Relaxed surfaces of TeMgGeO6 (P42nm)

Miller indices refer to the conventional cell with roughly a = 4.5 Å, c = 9.0 Å. A slab's termination, or an adsorbate's site, needn't be the most stable one. Unless it was free, the lattice is the bulk crystal's, which may come from another functional.

A (100) slab (6 Ge, 6 Mg, 36 O and 6 Te atoms), relaxed in r2SCAN+rVV10:
54
Lattice="4.54 0 0 0 8.9139 0 0 0 27.5129" pbc="T T F"
O 0.59 1.325 6.957
O 0.544 4.696 6.982
O 0.938 7.47 7.207
Mg 0.024 3.049 7.908
Te 0.121 0.002 8.116
Ge 0.203 5.955 8.06
O 3.61 7.393 8.747
O 3.499 1.377 8.884
O 3.531 4.54 8.908
O 1.348 0.065 9.531
O 1.381 2.93 9.49
O 1.321 5.909 9.506
Te 2.291 4.446 10.325
Ge 2.3 1.479 10.356
Mg 2.347 7.424 10.368
O 3.256 0.076 11.212
O 3.153 2.929 11.173
O 3.25 5.858 11.248
O 0.985 1.409 11.732
O 0.961 4.516 11.73
O 0.908 7.402 11.791
Mg 0.031 2.968 12.617
Ge 0.034 5.914 12.608
Te 0.041 8.911 12.629
O 3.711 7.396 13.45
O 3.635 1.403 13.528
O 3.657 4.522 13.501
O 1.387 0.065 14.012
O 1.365 5.86 13.985
O 1.441 2.939 14.063
Ge 2.304 1.457 14.905
Te 2.311 4.454 14.884
Mg 2.301 7.425 14.896
O 3.178 2.945 15.721
O 3.231 0.059 15.783
O 3.255 5.866 15.781
O 0.98 1.401 16.265
O 0.986 4.533 16.301
O 0.883 7.386 16.34
Mg 0.077 2.967 17.145
Ge 0.03 5.936 17.157
Te 0.021 8.903 17.188
O 3.591 1.452 18.006
O 3.618 4.522 17.981
O 3.651 7.387 18.023
O 1.261 0.083 18.605
O 1.229 5.834 18.628
O 1.34 2.936 18.766
Te 2.391 4.459 19.397
Ge 2.473 1.498 19.453
Mg 2.294 7.506 19.604
O 3.208 3.013 20.306
O 2.814 0.239 20.531
O 2.86 5.782 20.556

A (110) slab (8 Ge, 8 Mg, 48 O and 8 Te atoms), relaxed in r2SCAN+rVV10:
72
Lattice="6.4205 0 0 0 8.9139 0 0 0 26.557" pbc="T T F"
O 0 0.166 7.079
O 0 3.023 7.053
O 0 5.875 7.057
Ge 0 1.505 8.124
Te 0 4.511 8.249
Mg 0 7.503 8.171
O 1.99 1.405 8.317
O 4.431 1.405 8.317
O 2.005 4.584 8.321
O 4.415 4.584 8.321
O 2.031 7.4 8.393
O 4.389 7.4 8.393
Mg 3.21 3.006 8.514
Te 3.21 0 8.638
Ge 3.21 5.915 8.677
O 0 2.945 9.47
O 0 0.064 9.699
O 0 5.855 9.705
O 3.21 0.038 10.485
O 3.21 2.939 10.521
O 3.21 5.894 10.464
Mg 0 2.959 11.505
O 1.29 4.505 11.638
O 5.131 4.505 11.638
Ge 0 5.91 11.563
Te 0 8.903 11.577
O 1.32 1.414 11.65
O 5.101 1.414 11.65
O 1.206 7.381 11.669
O 5.215 7.381 11.669
Ge 3.21 1.475 11.789
Te 3.21 4.432 11.754
Mg 3.21 7.416 11.831
O 3.21 0.082 13.022
O 3.21 2.938 12.958
O 3.21 5.827 13.043
O 0 0.082 13.535
O 0 5.827 13.514
O 0 2.938 13.599
Mg 0 7.416 14.726
Ge 0 1.475 14.768
Te 0 4.432 14.803
O 1.89 1.414 14.907
O 4.53 1.414 14.907
O 1.921 4.505 14.919
O 4.5 4.505 14.919
O 2.004 7.381 14.888
O 4.416 7.381 14.888
Ge 3.21 5.91 14.994
Te 3.21 8.903 14.98
Mg 3.21 2.959 15.052
O 0 2.939 16.036
O 0 0.038 16.072
O 0 5.894 16.093
O 3.21 0.064 16.858
O 3.21 5.855 16.852
O 3.21 2.945 17.087
Te 0 0 17.919
Ge 0 5.915 17.88
Mg 0 3.006 18.043
O 1.22 1.405 18.24
O 5.2 1.405 18.24
O 1.205 4.584 18.236
O 5.215 4.584 18.236
O 1.179 7.4 18.164
O 5.242 7.4 18.164
Te 3.21 4.511 18.308
Ge 3.21 1.505 18.433
Mg 3.21 7.503 18.386
O 3.21 0.166 19.478
O 3.21 3.023 19.504
O 3.21 5.875 19.5

A (111) slab (8 Ge, 8 Mg, 48 O and 8 Te atoms), relaxed in r2SCAN+rVV10 with the first 28 atoms held:
72
Lattice="6.4205 0 0 3.2103 9.4744 0 0 0 26.1351" pbc="T T F"
Te 3.21 2.025 10.929
O 1.278 2.092 10.953
O 5.142 2.092 10.953
O 3.21 6.718 11.26
Ge 6.421 3.401 11.424
O 3.21 0.194 11.544
Mg 3.21 4.823 11.936
O 5.221 4.794 11.926
O 7.62 4.794 11.926
O 3.21 9.393 12.307
Te 6.421 6.218 12.439
O 3.21 2.91 12.632
O 5.117 7.545 12.917
O 7.724 7.545 12.917
Ge 3.21 7.594 12.934
O 6.421 2.706 13.201
Mg 6.421 9.016 13.446
O 3.21 5.852 13.665
Te 6.421 0.937 13.949
O 1.932 1.004 13.973
O 4.488 1.004 13.973
O 6.421 5.63 14.281
Ge 3.21 2.313 14.445
O 3.21 8.581 14.564
O 2.011 3.706 14.946
O 4.41 3.706 14.946
Mg 6.421 3.735 14.957
O 6.421 8.306 15.328
O 6.397 4.874 7.032
O 2.974 8.065 7.668
O 4.39 3.354 7.767
O 1.858 3.249 7.882
Mg 4.79 0.011 7.952
Te 6.342 3.32 8
O 6.213 1.478 8.17
O 6.553 8.091 8.266
Ge 3.133 4.389 8.536
Mg 6.394 6.141 8.651
O 4.373 5.885 8.828
O 1.97 5.816 8.911
O 3.267 1.048 9.278
Te 3.175 7.307 9.351
O 6.354 4.105 9.693
O 4.479 8.65 9.888
Ge 6.338 8.676 9.949
O 8.341 8.715 9.941
O 3.214 3.797 10.237
Mg 6.452 0.65 10.414
O 6.41 6.93 10.644
Te 3.21 5.122 15.416
O 6.421 1.878 15.63
Ge 6.421 6.558 15.948
O 4.508 6.405 15.985
O 8.334 6.406 15.985
O 3.212 1.576 16.191
Mg 3.212 7.856 16.666
O 6.423 4.755 16.788
Te 6.423 9.274 17.074
O 4.439 9.377 17.063
O 8.407 9.378 17.062
Ge 6.424 1.237 17.3
O 3.21 4.411 17.252
O 6.422 7.422 17.594
Mg 3.215 2.506 17.955
O 1.187 2.489 18.08
O 5.243 2.489 18.084
Te 6.426 4.023 18.516
O 3.213 7.14 18.533
O 3.214 0.667 18.679
Ge 3.214 5.491 18.707
O 4.806 4.803 19.386
O 8.044 4.804 19.39

A (100) slab (10 Ge, 10 Mg, 60 O and 10 Te atoms), relaxed in r2SCAN+rVV10 with the first 36 atoms held:
90
Lattice="4.54 0 0 0 8.9139 0 0 0 36.5929" pbc="T T F"
O 1.366 0.079 13.988
O 1.422 2.95 14.043
O 1.349 5.875 13.97
Ge 2.27 1.47 14.891
Te 2.27 4.465 14.891
Mg 2.27 7.438 14.891
O 3.118 2.95 15.74
O 3.174 0.079 15.795
O 3.191 5.875 15.813
O 0.921 1.418 16.24
O 0.904 4.535 16.258
O 0.848 7.407 16.313
Te 0 0.008 17.161
Mg 0 2.981 17.161
Ge 0 5.927 17.161
O 3.692 7.407 18.01
O 3.619 1.418 18.083
O 3.636 4.535 18.065
O 1.366 0.079 18.528
O 1.349 5.875 18.51
O 1.422 2.95 18.583
Ge 2.27 1.47 19.431
Te 2.27 4.465 19.431
Mg 2.27 7.438 19.431
O 3.174 0.079 20.335
O 3.118 2.95 20.28
O 3.191 5.875 20.353
O 0.921 1.418 20.78
O 0.904 4.535 20.798
O 0.848 7.407 20.853
Te 0 0.008 21.701
Mg 0 2.981 21.701
Ge 0 5.927 21.701
O 3.692 7.407 22.55
O 3.619 1.418 22.623
O 3.636 4.535 22.605
O 0.553 1.337 6.956
O 0.506 4.708 6.981
O 0.903 7.482 7.206
Mg 4.528 3.062 7.91
Te 0.087 0.014 8.115
Ge 0.169 5.967 8.061
O 3.578 7.406 8.749
O 3.468 1.39 8.888
O 3.501 4.554 8.914
O 1.317 0.077 9.528
O 1.35 2.944 9.486
O 1.29 5.922 9.504
Te 2.256 4.459 10.327
Ge 2.264 1.493 10.354
Mg 2.313 7.436 10.368
O 3.215 0.089 11.216
O 3.114 2.942 11.177
O 3.21 5.87 11.258
O 0.942 1.424 11.721
O 0.919 4.528 11.724
O 0.867 7.413 11.782
Te 0.007 0.009 12.621
Mg 4.535 2.982 12.617
Ge 0.002 5.925 12.613
O 3.613 1.416 13.534
O 3.635 4.535 13.521
O 3.688 7.41 13.458
O 1.365 0.078 23.072
O 1.418 2.953 23.134
O 1.343 5.872 23.059
Ge 2.272 1.468 23.98
Te 2.277 4.466 23.972
Mg 2.265 7.439 23.976
O 3.137 2.956 24.811
O 3.189 0.071 24.869
O 3.212 5.881 24.872
O 0.94 1.413 25.335
O 0.945 4.546 25.377
O 0.844 7.399 25.415
Mg 0.043 2.979 26.225
Ge 4.534 5.95 26.239
Te 4.526 0.002 26.266
O 3.56 1.465 27.089
O 3.587 4.534 27.065
O 3.62 7.401 27.107
O 1.231 0.097 27.679
O 1.198 5.847 27.705
O 1.308 2.949 27.843
Ge 2.439 1.51 28.532
Te 2.357 4.471 28.477
Mg 2.258 7.519 28.683
O 3.173 3.025 29.387
O 2.776 0.251 29.612
O 2.823 5.794 29.636

A (110) slab (12 Ge, 12 Mg, 72 O and 12 Te atoms), relaxed in r2SCAN+rVV10 with the first 36 atoms held:
108
Lattice="6.4205 0 0 0 8.9139 0 0 0 32.9775" pbc="T T F"
O 0 0.079 13.605
O 0 5.875 13.581
O 0 2.95 13.684
Te 3.21 0.008 14.884
O 1.907 1.418 14.884
O 4.513 1.418 14.884
Ge 0 1.47 14.884
Mg 3.21 2.981 14.884
Te 0 4.465 14.884
O 1.932 4.535 14.884
O 4.488 4.535 14.884
Ge 3.21 5.927 14.884
Mg 0 7.438 14.884
O 2.011 7.407 14.884
O 4.41 7.407 14.884
O 0 2.95 16.083
O 0 0.079 16.162
O 0 5.875 16.187
O 3.21 0.079 16.816
O 3.21 5.875 16.791
O 3.21 2.95 16.894
Te 0 0.008 18.094
O 1.303 1.418 18.094
O 5.117 1.418 18.094
Ge 3.21 1.47 18.094
Mg 0 2.981 18.094
O 1.278 4.535 18.094
Te 3.21 4.465 18.094
O 5.142 4.535 18.094
Ge 0 5.927 18.094
O 1.199 7.407 18.094
Mg 3.21 7.438 18.094
O 5.221 7.407 18.094
O 3.21 2.95 19.293
O 3.21 0.079 19.372
O 3.21 5.875 19.397
O 0 0.181 7.124
O 0 3.042 7.092
O 0 5.901 7.097
Ge 0 1.525 8.168
Mg 0 7.523 8.228
O 1.991 1.431 8.313
O 4.43 1.431 8.313
Te 0 4.534 8.287
O 2.006 4.605 8.319
O 4.415 4.605 8.319
O 2.032 7.421 8.382
O 4.389 7.421 8.382
Mg 3.21 3.029 8.479
Te 3.21 0.023 8.611
Ge 3.21 5.937 8.653
O 0 2.968 9.513
O 0 0.088 9.749
O 0 5.874 9.746
O 3.21 5.915 10.441
O 3.21 0.065 10.459
O 3.21 2.964 10.482
Te 0 0.009 11.64
Mg 0 2.98 11.581
Ge 0 5.938 11.629
O 1.323 1.437 11.678
O 5.098 1.437 11.678
Ge 3.21 1.496 11.738
O 1.292 4.527 11.663
Te 3.21 4.455 11.716
O 5.128 4.527 11.663
O 1.209 7.402 11.693
O 5.212 7.402 11.693
Mg 3.21 7.438 11.775
O 3.21 2.956 12.902
O 3.21 0.091 12.965
O 3.21 5.864 12.997
O 0 0.091 20.012
O 0 5.864 19.981
O 0 2.956 20.076
Ge 0 1.496 21.24
Mg 0 7.438 21.202
Te 3.21 0.009 21.338
O 1.888 1.437 21.3
O 4.533 1.437 21.3
Te 0 4.455 21.262
O 1.918 4.527 21.315
O 4.503 4.527 21.315
Ge 3.21 5.938 21.349
O 2.002 7.402 21.284
O 4.419 7.402 21.284
Mg 3.21 2.98 21.396
O 0 0.065 22.519
O 0 2.964 22.496
O 0 5.915 22.537
O 3.21 0.088 23.228
O 3.21 5.874 23.232
O 3.21 2.968 23.465
Ge 0 5.937 24.324
Te 0 0.023 24.366
Mg 0 3.029 24.499
O 1.178 7.421 24.595
O 5.242 7.421 24.595
O 1.219 1.431 24.664
O 5.201 1.431 24.664
Te 3.21 4.534 24.691
O 1.204 4.605 24.658
O 5.216 4.605 24.658
Mg 3.21 7.523 24.749
Ge 3.21 1.525 24.81
O 3.21 0.181 25.853
O 3.21 3.042 25.885
O 3.21 5.901 25.88
